Relaxed structures from a DFT study of interstitial Rh in GaN (P63mc)

They can include metastable forms and reference structures, such as a clean host or a free molecule. Learned potentials proposed many of the starting structures, and made any amorphous part.

A periodic cell (Ga78N78Rh, charge +1, net moment 2 μB), relaxed in HSE06:
157
Lattice="11.1438 -2.7574 5.1846 -1.592 -8.2721 10.3692 6.3679 -5.5148 -10.3692" pbc="T T T"
N 7.945 -6.45 -8.42
Ga 6.355 -7.366 -7.778
N 6.366 -7.356 -5.827
N 12.73 -7.354 -5.829
N 9.548 -7.35 -5.821
N 4.773 -4.598 -5.823
Ga 6.383 -9.191 -5.19
Ga 4.783 -6.432 -5.184
Ga 7.949 -6.435 -5.191
Ga 11.146 -6.442 -5.185
N 6.371 -9.187 -3.235
N 9.556 -9.178 -3.224
N 12.743 -9.189 -3.236
N 15.916 -9.195 -3.234
N 4.781 -6.432 -3.231
N 7.947 -6.423 -3.242
N 11.155 -6.427 -3.241
N 3.187 -3.673 -3.233
N 6.362 -3.673 -3.23
Ga 4.79 -10.114 -2.594
Ga 7.958 -10.105 -2.616
Ga 11.155 -10.105 -2.616
Ga 14.33 -10.112 -2.595
Ga 12.736 -7.353 -2.592
Ga 15.903 -7.36 -2.59
Ga 6.368 -7.35 -2.594
Ga 9.55 -7.313 -2.648
Ga 4.775 -4.595 -2.592
Ga 7.954 -4.586 -2.599
N 6.247 -12.937 -0.697
N 7.929 -10.09 -0.654
N 11.179 -10.091 -0.654
N 9.552 -7.215 -0.692
N 11.158 -4.576 -0.653
N 4.771 -10.116 -0.639
N 14.338 -10.115 -0.639
N 3.186 -7.354 -0.636
N 6.366 -7.343 -0.638
N 12.739 -7.347 -0.638
N 4.773 -4.593 -0.639
N 7.952 -4.569 -0.646
N 3.174 -1.843 -0.64
Ga 7.764 -12.059 -0.126
Ga 11.339 -12.059 -0.125
Ga 9.554 -8.969 -0.124
Ga 4.715 -11.949 0
Ga 14.39 -11.947 0.001
Ga 3.183 -9.189 0.007
Ga 6.346 -9.177 0.007
Ga 12.762 -9.179 0.008
Ga 4.771 -6.428 0.002
Ga 7.929 -6.385 0.001
Ga 11.178 -6.388 -0.002
Ga 14.334 -6.429 -0.001
Ga 3.181 -3.682 0.001
Ga 6.359 -3.67 -0.003
Ga 1.562 -0.971 0.001
Rh 9.552 -11.032 0.878
N 4.751 -11.952 1.948
N 7.951 -6.419 1.95
N 11.152 -6.424 1.946
N 6.363 -3.676 1.95
N 9.554 -3.682 1.945
N 9.547 -14.73 1.955
N 7.886 -11.989 1.995
N 11.215 -11.988 1.999
N 14.348 -11.951 1.951
N 3.18 -9.188 1.956
N 6.343 -9.178 1.957
N 12.761 -9.18 1.957
N 9.552 -9.115 1.998
N 1.597 -6.433 1.962
N 4.772 -6.429 1.956
N 3.182 -3.68 1.954
Ga 6.311 -12.897 2.609
Ga 9.55 -12.937 2.646
Ga 12.789 -12.899 2.612
Ga 4.759 -10.115 2.593
Ga 7.897 -10.076 2.646
Ga 11.208 -10.075 2.65
Ga 14.345 -10.113 2.596
Ga 3.186 -7.353 2.597
Ga 6.361 -7.338 2.595
Ga 9.552 -7.297 2.609
Ga 12.743 -7.341 2.595
Ga 1.595 -4.598 2.596
Ga 4.774 -4.593 2.593
Ga 7.956 -4.583 2.589
Ga 11.145 -4.593 2.588
Ga 3.171 -1.849 2.594
Ga 6.373 -1.847 2.59
N 14.299 -15.636 4.538
N 1.598 -10.111 4.54
N 4.774 -10.115 4.543
N 6.37 -7.354 4.549
N 12.735 -7.356 4.547
N 4.778 -4.595 4.549
N 7.955 -4.595 4.539
N 11.124 -4.617 4.539
N 6.352 -12.872 4.552
N 9.552 -12.87 4.568
N 12.746 -12.877 4.557
N 7.956 -10.112 4.568
N 11.152 -10.107 4.573
N 3.189 -7.353 4.552
N 9.55 -7.348 4.552
N 1.604 -4.595 4.551
Ga 12.722 -14.713 5.19
Ga 7.948 -11.957 5.182
Ga 11.153 -11.953 5.186
Ga 4.766 -11.948 5.189
Ga 3.185 -9.194 5.179
Ga 6.357 -9.194 5.184
Ga 9.551 -9.186 5.185
Ga 12.748 -9.187 5.2
Ga 1.598 -6.433 5.178
Ga 4.779 -6.433 5.18
Ga 7.962 -6.428 5.177
Ga 11.142 -6.445 5.189
Ga 3.19 -3.674 5.181
Ga 6.37 -3.675 5.179
Ga 9.543 -3.684 5.182
N 12.729 -14.708 7.139
N 7.958 -11.955 7.132
N 11.148 -11.946 7.136
N 3.184 -9.195 7.133
N 6.368 -9.207 7.129
N 9.554 -9.194 7.136
N 1.585 -6.437 7.144
N 4.788 -6.439 7.145
N 7.976 -6.43 7.125
N 11.149 -6.442 7.138
Ga -0.03 -7.371 7.715
Ga 6.404 -7.372 7.72
Ga 9.556 -12.86 7.764
Ga 12.734 -12.869 7.773
Ga 1.593 -10.111 7.772
Ga 4.773 -10.111 7.775
Ga 7.966 -10.12 7.765
Ga 11.148 -10.11 7.772
Ga 3.186 -7.361 7.751
Ga 9.561 -7.358 7.769
N 4.778 -10.106 9.729
N 7.979 -10.127 9.716
N 11.154 -10.106 9.728
N 3.183 -7.387 9.714
N 6.49 -7.42 9.676
N 9.583 -7.358 9.72
Ga 7.969 -11.953 10.361
Ga 11.156 -11.944 10.352
Ga 3.179 -9.214 10.374
Ga 6.395 -9.241 10.366
Ga 9.557 -9.193 10.351
N 11.145 -11.961 12.305
N 6.374 -9.206 12.314
N 9.539 -9.188 12.304
Ga 7.961 -10.122 12.955

A periodic cell (Ga78N78Rh, charge +1, net moment 2 μB), relaxed in HSE06:
157
Lattice="11.1438 -2.7574 5.1846 -1.592 -8.2721 10.3692 6.3679 -5.5148 -10.3692" pbc="T T T"
N 7.899 -6.424 -8.306
Ga 6.308 -7.383 -7.704
N 6.356 -7.365 -5.782
N 9.543 -7.352 -5.834
N 12.725 -7.359 -5.807
N 4.794 -4.613 -5.833
Ga 6.369 -9.204 -5.169
Ga 4.769 -6.44 -5.167
Ga 7.957 -6.437 -5.179
Ga 11.131 -6.434 -5.186
N 3.196 -3.78 -3.303
N 6.369 -9.206 -3.22
N 9.556 -9.189 -3.234
N 12.729 -9.195 -3.233
N 15.903 -9.195 -3.227
N 4.781 -6.46 -3.224
N 7.964 -6.442 -3.229
N 11.14 -6.433 -3.237
N 6.373 -3.687 -3.225
Ga 4.763 -10.093 -2.592
Ga 7.97 -10.105 -2.594
Ga 11.142 -10.109 -2.592
Ga 14.31 -10.115 -2.586
Ga 6.377 -7.365 -2.592
Ga 9.556 -7.353 -2.591
Ga 12.724 -7.358 -2.604
Ga 15.911 -7.358 -2.589
Ga 4.798 -4.632 -2.588
Ga 7.971 -4.605 -2.592
N 3.577 -2.103 -0.802
N 6.269 -12.665 -0.656
N 12.727 -7.366 -0.656
N 4.749 -10.064 -0.639
N 7.978 -10.068 -0.638
N 11.147 -10.115 -0.638
N 14.326 -10.11 -0.636
N 6.388 -7.366 -0.641
N 3.176 -7.342 -0.637
N 9.57 -7.349 -0.638
N 4.824 -4.662 -0.641
N 7.99 -4.615 -0.639
N 11.158 -4.6 -0.639
Ga 14.332 -6.474 -0.057
Ga 4.676 -11.865 0.022
Ga 11.181 -11.937 0.017
Ga 14.336 -11.944 0.002
Ga 6.365 -9.182 0
Ga 9.574 -9.171 0.007
Ga 12.736 -9.194 0
Ga 4.796 -6.471 0
Ga 7.975 -6.446 -0.001
Ga 11.155 -6.432 0.001
Ga 3.225 -3.769 0
Ga 6.399 -3.713 -0.009
Ga 9.568 -3.683 -0.001
Ga 7.962 -11.823 0.091
Ga 1.202 -0.812 0.229
N 3.181 -3.679 1.945
N 6.37 -3.68 1.948
N 9.569 -14.719 1.991
N 11.143 -11.953 1.961
N 4.76 -11.941 1.962
N 7.958 -11.937 1.999
N 14.318 -11.945 1.953
N 3.181 -9.187 1.956
N 6.373 -9.194 1.952
N 9.556 -9.191 1.959
N 12.729 -9.203 1.953
N 1.593 -6.428 1.951
N 4.783 -6.439 1.951
N 7.966 -6.441 1.953
N 11.149 -6.434 1.96
N 9.554 -3.677 1.958
Ga 9.559 -12.869 2.606
Ga 12.736 -12.869 2.6
Ga 6.352 -12.828 2.642
Ga 4.777 -10.099 2.59
Ga 7.965 -10.085 2.621
Ga 11.143 -10.113 2.6
Ga 14.323 -10.111 2.595
Ga 6.373 -7.354 2.59
Ga 9.557 -7.352 2.596
Ga 12.732 -7.369 2.585
Ga 3.187 -7.345 2.579
Ga 1.59 -4.593 2.591
Ga 4.779 -4.599 2.586
Ga 7.958 -4.605 2.583
Ga 11.146 -4.597 2.591
Ga 6.39 -1.858 2.623
Ga 3.179 -1.847 2.584
N 1.607 -10.124 4.547
N 4.798 -10.121 4.531
N 6.371 -7.359 4.541
N 9.55 -7.356 4.549
N 3.196 -7.346 4.528
N 12.733 -7.349 4.541
N 1.591 -4.588 4.54
N 4.762 -4.595 4.537
N 7.915 -4.608 4.537
N 14.294 -15.621 4.552
N 6.369 -12.863 4.572
N 9.549 -12.868 4.551
N 12.726 -12.864 4.552
N 7.967 -10.108 4.561
N 11.142 -10.111 4.55
N 11.045 -4.606 4.556
Ga 3.216 -9.188 5.131
Ga 12.707 -14.696 5.195
Ga 4.774 -11.949 5.194
Ga 7.964 -11.946 5.196
Ga 11.137 -11.946 5.19
Ga 14.302 -11.923 5.189
Ga 6.374 -9.192 5.187
Ga 9.556 -9.192 5.192
Ga 12.729 -9.19 5.184
Ga 11.135 -6.451 5.197
Ga 1.61 -6.426 5.157
Ga 4.787 -6.431 5.167
Ga 7.955 -6.442 5.185
Ga 3.179 -3.674 5.181
Ga 6.339 -3.683 5.188
Ga 9.451 -3.673 5.192
N 12.73 -14.708 7.145
N 7.966 -11.953 7.143
N 11.145 -11.949 7.143
N 3.249 -9.197 7.067
N 6.39 -9.191 7.135
N 9.562 -9.192 7.142
N 1.604 -6.418 7.113
N 4.799 -6.427 7.123
N 7.963 -6.433 7.137
N 11.141 -6.431 7.145
Ga 1.692 -10.243 7.589
Ga -0.051 -7.289 7.664
Ga 3.222 -7.348 7.716
Ga 9.555 -12.872 7.776
Ga 12.735 -12.868 7.773
Ga 4.811 -10.12 7.77
Ga 7.973 -10.116 7.772
Ga 11.151 -10.111 7.775
Ga 6.38 -7.358 7.775
Ga 9.549 -7.356 7.775
Rh 1.382 -8.523 9.302
N 4.908 -10.145 9.723
N 7.998 -10.122 9.722
N 11.16 -10.111 9.734
N 6.383 -7.356 9.732
N 3.221 -7.345 9.733
N 9.555 -7.347 9.725
Ga 11.156 -11.956 10.347
Ga 9.56 -9.184 10.338
Ga 6.44 -9.191 10.376
Ga 3.389 -9.29 10.462
N 11.154 -11.973 12.324
N 6.367 -9.191 12.33
N 9.509 -9.166 12.29
Ga 7.949 -10.114 12.964

A periodic cell (Ga78N78Rh, net moment 1 μB), relaxed in HSE06:
157
Lattice="11.1438 -2.7574 5.1846 -1.592 -8.2721 10.3692 6.3679 -5.5148 -10.3692" pbc="T T T"
N 7.897 -6.527 -8.425
Ga 6.33 -7.396 -7.78
N 6.364 -7.352 -5.83
N 12.746 -7.359 -5.826
N 9.552 -7.347 -5.837
N 4.781 -4.591 -5.83
Ga 6.364 -9.188 -5.2
Ga 11.148 -6.475 -5.152
Ga 4.781 -6.429 -5.189
Ga 7.959 -6.435 -5.195
N 6.373 -9.179 -3.257
N 9.561 -9.183 -3.257
N 12.743 -9.188 -3.244
N 15.909 -9.194 -3.238
N 4.799 -6.423 -3.237
N 7.967 -6.43 -3.245
N 11.149 -6.445 -3.217
N 3.199 -3.664 -3.238
N 6.375 -3.67 -3.237
Ga 4.805 -10.11 -2.601
Ga 7.963 -10.098 -2.643
Ga 11.151 -10.102 -2.617
Ga 14.324 -10.109 -2.595
Ga 9.55 -7.351 -2.602
Ga 12.742 -7.358 -2.588
Ga 15.912 -7.356 -2.6
Ga 6.381 -7.348 -2.602
Ga 4.785 -4.587 -2.601
Ga 7.965 -4.593 -2.606
N 6.306 -12.9 -0.73
N 7.937 -10.097 -0.711
N 11.173 -10.1 -0.676
N 9.553 -7.341 -0.659
N 7.966 -4.595 -0.652
N 11.142 -4.595 -0.657
N 4.784 -10.108 -0.642
N 14.337 -10.107 -0.642
N 3.192 -7.35 -0.641
N 12.743 -7.35 -0.638
N 6.37 -7.343 -0.647
N 4.778 -4.586 -0.649
N 3.183 -1.829 -0.647
Ga 7.922 -12.022 -0.172
Ga 4.776 -11.95 -0.018
Ga 11.156 -11.944 -0.032
Ga 14.336 -11.944 0
Ga 3.195 -9.189 -0.004
Ga 6.38 -9.187 -0.017
Ga 9.564 -9.19 -0.046
Ga 12.746 -9.189 -0.006
Ga 4.78 -6.422 -0.014
Ga 7.966 -6.432 -0.012
Ga 11.146 -6.432 -0.012
Ga 14.333 -6.43 -0.005
Ga 3.186 -3.666 -0.012
Ga 6.376 -3.681 -0.01
Ga 1.585 -0.918 -0.003
N 7.874 -12.512 1.717
Rh 9.162 -11.083 1.73
N 11.267 -11.96 1.937
N 4.768 -11.946 1.942
N 3.167 -9.186 1.948
N 12.801 -9.169 1.95
N 6.259 -9.071 1.946
N 9.702 -9.045 1.925
N 4.74 -6.39 1.938
N 7.962 -6.422 1.947
N 11.172 -6.397 1.942
N 3.17 -3.681 1.939
N 6.387 -3.709 1.942
N 9.564 -3.673 1.941
N 14.372 -11.944 1.952
N 1.589 -6.434 1.957
Ga 6.3 -12.962 2.588
Ga 12.806 -12.884 2.593
Ga 4.743 -10.108 2.591
Ga 14.368 -10.108 2.589
Ga 3.179 -7.348 2.585
Ga 9.584 -7.277 2.6
Ga 12.754 -7.332 2.583
Ga 6.322 -7.25 2.59
Ga 1.585 -4.597 2.584
Ga 4.764 -4.567 2.579
Ga 7.98 -4.592 2.585
Ga 11.162 -4.575 2.583
Ga 3.161 -1.852 2.574
Ga 6.418 -1.894 2.59
Ga 9.649 -13.097 2.708
Ga 11.257 -10.061 2.655
Ga 7.777 -9.752 2.808
N 14.326 -15.625 4.537
N 6.364 -12.864 4.536
N 12.75 -12.87 4.546
N 1.59 -10.113 4.529
N 4.772 -10.103 4.542
N 3.187 -7.35 4.535
N 6.361 -7.329 4.543
N 12.739 -7.348 4.539
N 1.591 -4.591 4.534
N 4.777 -4.578 4.53
N 7.966 -4.594 4.537
N 11.14 -4.598 4.533
N 9.569 -12.905 4.608
N 11.16 -10.1 4.581
N 9.554 -7.337 4.55
N 7.913 -10.033 4.673
Ga 12.741 -14.71 5.182
Ga 11.162 -11.95 5.189
Ga 4.777 -11.943 5.181
Ga 7.958 -11.938 5.153
Ga 3.172 -9.192 5.167
Ga 9.571 -9.165 5.21
Ga 12.758 -9.178 5.198
Ga 1.59 -6.431 5.163
Ga 4.768 -6.41 5.17
Ga 7.96 -6.423 5.187
Ga 11.15 -6.426 5.182
Ga 3.181 -3.67 5.165
Ga 6.377 -3.679 5.178
Ga 9.557 -3.676 5.177
Ga 6.302 -9.142 5.258
N 12.733 -14.707 7.134
N 7.958 -11.946 7.114
N 11.141 -11.948 7.136
N 3.186 -9.2 7.11
N 9.549 -9.196 7.15
N 11.125 -6.465 7.131
N 1.596 -6.434 7.112
N 4.786 -6.422 7.112
N 7.957 -6.432 7.135
N 6.345 -9.176 7.179
Ga -0.013 -7.359 7.711
Ga 3.203 -7.361 7.722
Ga 9.546 -12.868 7.76
Ga 12.727 -12.87 7.766
Ga 1.596 -10.099 7.767
Ga 4.762 -10.112 7.789
Ga 7.951 -10.113 7.764
Ga 11.143 -10.112 7.773
Ga 9.539 -7.361 7.775
Ga 6.366 -7.336 7.786
N 3.221 -7.384 9.649
N 4.779 -10.117 9.734
N 7.959 -10.114 9.716
N 11.143 -10.111 9.721
N 6.386 -7.352 9.726
N 9.552 -7.35 9.72
Ga 11.141 -11.954 10.344
Ga 9.546 -9.188 10.345
Ga 7.964 -11.948 10.356
Ga 3.187 -9.187 10.361
Ga 6.371 -9.191 10.358
N 11.154 -11.951 12.289
N 3.231 -9.313 12.316
N 6.388 -9.203 12.316
N 9.549 -9.181 12.292
Ga 7.978 -10.112 12.951

A periodic cell (Ga78N78Rh, net moment 1 μB), relaxed in HSE06:
157
Lattice="11.1438 -2.7574 5.1846 -1.592 -8.2721 10.3692 6.3679 -5.5148 -10.3692" pbc="T T T"
N 7.866 -6.489 -8.258
Ga 6.276 -7.407 -7.666
N 6.342 -7.373 -5.751
N 9.551 -7.352 -5.823
N 12.737 -7.356 -5.808
N 4.786 -4.603 -5.825
Ga 6.37 -9.215 -5.153
Ga 9.546 -9.189 -5.183
Ga 4.764 -6.427 -5.153
Ga 7.956 -6.439 -5.184
Ga 11.141 -6.434 -5.189
N 3.187 -3.712 -3.273
N 6.373 -9.204 -3.209
N 9.558 -9.183 -3.232
N 12.73 -9.187 -3.231
N 15.896 -9.199 -3.217
N 4.777 -6.437 -3.213
N 7.962 -6.437 -3.23
N 11.145 -6.433 -3.24
N 6.37 -3.677 -3.228
Ga 4.774 -10.111 -2.582
Ga 7.974 -10.113 -2.587
Ga 11.143 -10.106 -2.591
Ga 14.303 -10.115 -2.581
Ga 6.373 -7.358 -2.591
Ga 15.917 -7.357 -2.587
Ga 9.557 -7.348 -2.594
Ga 12.733 -7.349 -2.6
Ga 4.779 -4.596 -2.586
Ga 7.96 -4.6 -2.592
N 3.522 -2.059 -0.751
N 6.339 -12.473 -0.747
N 12.741 -7.342 -0.651
N 11.142 -4.595 -0.664
N 4.745 -10.051 -0.634
N 11.173 -10.079 -0.638
N 14.332 -10.104 -0.631
N 8.011 -10.027 -0.635
N 6.386 -7.359 -0.64
N 3.176 -7.336 -0.635
N 9.573 -7.326 -0.641
N 4.816 -4.648 -0.638
N 7.975 -4.602 -0.64
Ga 4.729 -11.879 0.007
Ga 11.221 -11.909 0.003
Ga 14.354 -11.94 0.008
Ga 6.373 -9.186 -0.007
Ga 12.752 -9.169 0.005
Ga 9.594 -9.146 0.005
Ga 4.795 -6.46 -0.003
Ga 7.97 -6.435 -0.004
Ga 11.158 -6.417 -0.004
Ga 14.335 -6.438 -0.027
Ga 3.226 -3.749 0.004
Ga 6.385 -3.689 -0.007
Ga 8.036 -11.796 0.084
Ga 1.205 -1.136 0.259
N 6.372 -9.195 1.95
N 1.593 -6.429 1.948
N 4.782 -6.437 1.949
N 6.366 -3.676 1.95
N 9.577 -14.711 2.001
N 4.767 -11.951 1.956
N 7.969 -11.931 2.003
N 11.159 -11.942 1.958
N 14.332 -11.94 1.958
N 3.184 -9.188 1.952
N 9.559 -9.19 1.959
N 12.738 -9.186 1.958
N 7.961 -6.438 1.952
N 11.142 -6.436 1.954
N 3.18 -3.683 1.953
N 9.544 -3.679 1.953
Ga 6.36 -12.862 2.597
Ga 9.569 -12.861 2.602
Ga 12.747 -12.865 2.597
Ga 4.779 -10.108 2.586
Ga 7.963 -10.088 2.618
Ga 11.15 -10.105 2.597
Ga 14.327 -10.105 2.599
Ga 6.369 -7.356 2.588
Ga 9.552 -7.353 2.59
Ga 3.189 -7.348 2.579
Ga 12.738 -7.347 2.587
Ga 1.588 -4.595 2.594
Ga 4.777 -4.599 2.588
Ga 7.953 -4.601 2.585
Ga 11.143 -4.594 2.583
Ga 6.394 -1.85 2.618
Ga 3.187 -1.849 2.594
N 6.363 -12.874 4.548
N 12.732 -12.866 4.549
N 1.604 -10.111 4.53
N 4.786 -10.118 4.532
N 11.141 -10.113 4.549
N 6.362 -7.362 4.538
N 9.512 -7.398 4.542
N 3.197 -7.348 4.522
N 12.726 -7.348 4.548
N 10.944 -4.705 4.545
N 1.591 -4.584 4.538
N 4.758 -4.594 4.538
N 7.897 -4.61 4.539
N 14.319 -15.632 4.551
N 9.553 -12.867 4.551
N 7.949 -10.12 4.559
Ga 12.73 -14.7 5.189
Ga 7.953 -11.958 5.182
Ga 4.777 -11.948 5.188
Ga 11.142 -11.95 5.185
Ga 14.308 -11.921 5.187
Ga 3.201 -9.185 5.151
Ga 6.362 -9.193 5.188
Ga 9.538 -9.219 5.19
Ga 12.731 -9.19 5.183
Ga 11.087 -6.522 5.197
Ga 1.612 -6.426 5.155
Ga 4.78 -6.431 5.172
Ga 7.942 -6.445 5.184
Ga 6.333 -3.679 5.19
Ga 9.439 -3.68 5.2
N 12.738 -14.707 7.138
N 7.956 -11.954 7.131
N 11.145 -11.95 7.135
N 3.224 -9.184 7.085
N 6.377 -9.189 7.136
N 9.551 -9.201 7.138
N 1.622 -6.41 7.089
N 4.801 -6.42 7.12
N 7.962 -6.433 7.137
N 11.127 -6.45 7.148
Ga 1.624 -10.139 7.683
Ga -0.008 -7.314 7.685
Ga 3.209 -7.344 7.745
Ga 9.548 -12.87 7.761
Ga 12.739 -12.867 7.768
Ga 4.784 -10.107 7.775
Ga 7.959 -10.121 7.77
Ga 11.148 -10.111 7.767
Ga 6.373 -7.354 7.777
Ga 9.537 -7.371 7.782
Rh 1.259 -8.465 9.536
N 4.883 -10.122 9.73
N 7.991 -10.121 9.717
N 11.16 -10.103 9.714
N 9.562 -7.351 9.728
N 3.309 -7.29 9.708
N 6.415 -7.348 9.731
Ga 11.142 -11.951 10.324
Ga 9.562 -9.191 10.344
Ga 7.969 -11.952 10.364
Ga 3.363 -9.213 10.449
Ga 6.434 -9.185 10.374
N 11.115 -11.966 12.254
N 6.377 -9.189 12.33
N 9.524 -9.175 12.283
Ga 7.968 -10.114 12.959
